Relaxed structures from a DFT study of these cases:
- a Si dangling bond (backed by three O) with Sb in place of the Si near the interface of SiO2 on the polar faces of 4H-SiC
- a Si dangling bond (backed by three O) near the interface of SiO2 on the polar faces of 4H-SiC

They can include metastable forms and reference structures, such as a clean host or a free molecule. Learned potentials proposed many of the starting structures, and made any amorphous part.

A periodic cell (C91H7O63SbSi119), relaxed in HSE06:
281
Lattice="11.0972 0 0 -0.4268 11.089 0 -0.8096 0.6209 25.9901" pbc="T T T"
C 4.064 4.634 0.51
C 3.171 7.625 0.635
C 7.968 1.048 0.742
C 4.94 1.633 0.655
C 0.973 5.3 0.731
C 6.159 6.864 0.711
C 8.277 9.032 0.711
C 10.855 0.115 0.776
C 1.891 2.382 0.77
C 10.018 3.052 0.8
C 7.036 3.891 0.788
C 9.189 6.069 0.811
C 0.186 8.291 0.814
C 5.309 9.818 0.79
C 2.322 10.562 0.769
Si 3.633 2.897 1.241
Si 2.755 5.852 1.178
Si 5.74 5.13 1.302
Si 4.879 8.087 1.339
Si 7.038 10.328 1.28
Si 1.463 0.663 1.391
Si 6.601 2.176 1.361
Si 0.611 3.579 1.395
Si 8.742 4.321 1.398
Si -0.222 6.585 1.444
Si 7.858 7.322 1.356
Si 1.899 8.82 1.352
Si 9.985 9.501 1.386
Si 4.039 11.044 1.37
Si 9.637 1.366 1.508
C 2.755 5.843 3.128
C 6.598 2.152 3.244
C 3.625 2.899 3.167
C 5.731 5.112 3.2
C 7.88 7.32 3.237
C 4.881 8.073 3.221
C 1.909 8.806 3.238
C 7.038 10.314 3.197
C 4.039 11.037 3.247
C 1.473 0.669 3.268
C 9.606 1.389 3.34
C 0.623 3.61 3.27
C 8.74 4.358 3.269
C -0.217 6.572 3.295
C 10.003 9.522 3.265
Si 5.313 3.388 3.847
Si 2.346 4.126 3.825
Si 4.452 6.342 3.826
Si 6.595 8.573 3.837
Si 6.175 0.43 3.866
Si 3.189 1.18 3.861
Si 0.215 1.896 3.926
Si 8.302 2.634 3.895
Si 10.449 4.845 3.896
Si 7.441 5.596 3.857
Si 1.502 7.073 3.854
Si 9.585 7.805 3.891
Si 3.61 9.308 3.869
Si 0.622 10.027 3.884
Si 8.729 10.751 3.904
C 5.316 3.382 5.745
C 2.348 4.127 5.734
C 7.446 5.597 5.747
C 4.457 6.345 5.728
C 1.498 7.075 5.747
C 6.594 8.567 5.735
C 6.173 0.418 5.755
C 3.188 1.175 5.761
C 0.205 1.898 5.798
C 8.301 2.633 5.773
C 10.447 4.851 5.772
C 9.588 7.809 5.771
C 3.611 9.306 5.761
C 0.625 10.031 5.776
C 8.728 10.756 5.781
Si 1.486 0.67 6.404
Si 9.583 1.397 6.387
Si 6.589 2.139 6.378
Si 3.617 2.894 6.387
Si 0.645 3.63 6.381
Si 8.732 4.363 6.373
Si 5.733 5.113 6.36
Si 2.767 5.845 6.382
Si -0.212 6.58 6.37
Si 7.868 7.329 6.361
Si 4.888 8.069 6.37
Si 1.911 8.8 6.389
Si 10.014 9.533 6.4
Si 7.019 10.279 6.396
Si 4.04 11.028 6.391
C 8.735 4.36 8.249
C 5.73 5.115 8.241
C -0.208 6.585 8.244
C 7.866 7.336 8.235
C 1.483 0.674 8.292
C 9.581 1.394 8.257
C 6.585 2.129 8.258
C 3.618 2.888 8.284
C 0.65 3.631 8.257
C 2.763 5.845 8.278
C 4.89 8.068 8.263
C 1.911 8.8 8.278
C 10.015 9.539 8.281
C 7.018 10.284 8.286
C 4.038 11.025 8.285
Si 10.045 3.109 8.848
Si 6.995 3.861 8.834
Si 9.166 6.119 8.822
Si 7.878 0.922 8.915
Si 4.887 1.655 8.939
Si 1.914 2.405 8.925
Si 4.038 4.611 8.915
Si 1.056 5.349 8.909
Si 6.168 6.835 8.885
Si 3.192 7.569 8.913
Si 0.202 8.304 8.9
Si 8.3 9.05 8.901
Si 5.312 9.788 8.919
Si 2.336 10.526 8.915
Si -0.66 11.27 8.908
C 10.058 3.097 10.708
C 6.987 3.851 10.682
C 9.165 6.124 10.668
C 7.881 0.928 10.824
C 1.912 2.414 10.829
C 4.042 4.612 10.819
C 1.054 5.346 10.815
C 6.169 6.835 10.779
C 3.195 7.571 10.816
C 0.197 8.299 10.788
C 8.299 9.049 10.793
C 5.312 9.789 10.821
C 2.331 10.528 10.801
C -0.665 11.278 10.797
C 4.884 1.654 10.865
Si 8.736 4.358 11.089
Si 1.475 0.679 11.406
Si 5.775 5.097 11.384
Si 2.766 5.846 11.446
Si -0.255 6.564 11.393
Si 7.885 7.303 11.383
Si 1.9 8.803 11.416
Si 10.017 9.546 11.393
Si 7.023 10.284 11.436
Si 9.591 1.429 11.453
Si 6.609 2.169 11.451
Si 3.606 2.905 11.498
Si 0.608 3.626 11.457
Si 4.904 8.065 11.457
Si 4.025 11.002 11.478
C 8.743 4.34 12.812
C 1.479 0.682 13.262
C 5.821 5.086 13.262
C 2.784 5.86 13.345
C -0.284 6.535 13.292
C 7.903 7.272 13.275
C 1.88 8.799 13.29
C 10.019 9.561 13.261
C 7.022 10.283 13.322
C 9.586 1.456 13.428
C 6.623 2.183 13.383
C 0.57 3.631 13.413
C 4.92 8.06 13.393
C 4.022 10.983 13.399
C 3.589 2.924 13.457
Si 10.196 4.796 13.842
Si 7.641 5.44 13.786
Si 9.597 7.817 13.84
Si 8.359 2.885 13.873
Si 4.552 6.303 13.904
Si 1.423 7.072 13.886
Si 6.664 8.528 13.949
Si 0.62 10.05 13.881
Si 8.731 10.777 13.926
Si 6.172 0.433 13.962
Si 3.164 1.151 13.96
Si 0.228 1.877 13.992
Si 5.352 3.423 13.963
Si 2.259 4.198 14.038
Si 3.559 9.218 14.028
C 8.721 4.412 15.129
H 1.269 7.132 15.334
O 4.762 6.173 15.528
O 9.537 7.944 15.471
O 0.673 10.218 15.525
O 6.063 0.439 15.578
O 2.953 1.031 15.589
O 5.51 3.651 15.592
O 6.987 8.561 15.579
O 3.333 8.941 15.648
O 8.733 10.509 15.555
O 0.429 1.661 15.651
O 2.045 4.474 15.662
Si 8.48 8.999 16.117
Si 1.529 0.548 16.216
H 8.697 4.456 16.214
Si 5.227 4.958 16.51
Si 6.228 0.748 17.14
H 10.394 1.824 17.101
Si 2.425 5.14 17.095
O 2.43 6.756 17.093
Si 3.072 8.249 17.104
O 7.469 1.757 17.309
O 3.925 4.635 17.438
O 6.316 5.396 17.597
O 8.726 8.941 17.687
O 4.904 1.456 17.75
O 4.529 8.173 17.799
O 1.222 11.497 17.817
O 6.069 10.397 17.854
O 10.025 1.621 17.969
O 2.087 9.107 18.057
O 1.535 4.575 18.321
Si 8.587 2.177 18.396
O 8.635 3.793 18.549
Si 5.57 9.074 18.633
O 8.934 6.475 18.709
Si 8.384 7.979 18.931
Si 1.479 10.325 18.934
O 6.762 8.054 19.049
Si 4.598 2.224 19.153
O 3.032 2.612 19.272
O 5.55 3.466 19.436
Si 8.681 5.083 19.525
Sb 5.57 5.405 19.465
Si 1.91 3.694 19.644
O 0.069 10.016 19.649
O 8.171 1.434 19.774
O 4.854 9.544 19.985
O 0.575 2.971 20.195
O 2.51 10.655 20.161
O 4.972 1.146 20.29
O 7.302 5.305 20.324
O 9.035 8.605 20.254
O 9.865 4.846 20.598
Si 4.058 10.758 20.672
Si 10.092 9.688 20.81
O 2.459 4.659 20.865
Si 8.68 1.162 21.274
Si -0.483 3.583 21.272
O 9.258 10.977 21.316
O 9.551 2.463 21.713
O 1.07 6.689 21.761
O -0.235 8.999 22.058
O 7.361 0.935 22.209
Si 1.67 5.237 22.169
O 4.531 10.666 22.22
O 0.44 4.199 22.477
Si 0.206 7.626 22.758
Si 5.632 11.526 23.061
O 9.986 6.782 23.218
O 2.551 5.49 23.503
O 5.225 1.565 23.832
O 1.155 7.919 24.042
O 8.838 4.462 24.127
O 4.135 3.7 24.242
O 9.757 2.031 24.333
O 5.082 5.998 24.321
O 3.938 8.187 24.285
O 6.678 8.251 24.302
O 2.382 10.119 24.349
O 6.173 10.656 24.299
O 2.634 1.585 24.382
O 8.718 10.377 24.358
O 0.004 11.255 24.35
Si 9.599 5.876 24.49
Si 3.688 5.173 24.616
Si 4.089 2.202 24.76
Si 5.32 7.519 24.837
Si 2.442 8.565 24.776
Si 7.319 9.678 24.848
Si 1.504 11.326 24.919
Si 9.636 11.631 24.905
Si 8.8 3.122 25.067
O -0.091 5.668 25.31
O 7.448 2.147 25.357
O 8.562 6.765 25.37
H 0.999 3.011 25.666
H 6.257 4.499 25.684
H -0.643 8.867 25.709
H 4.47 10.45 25.688
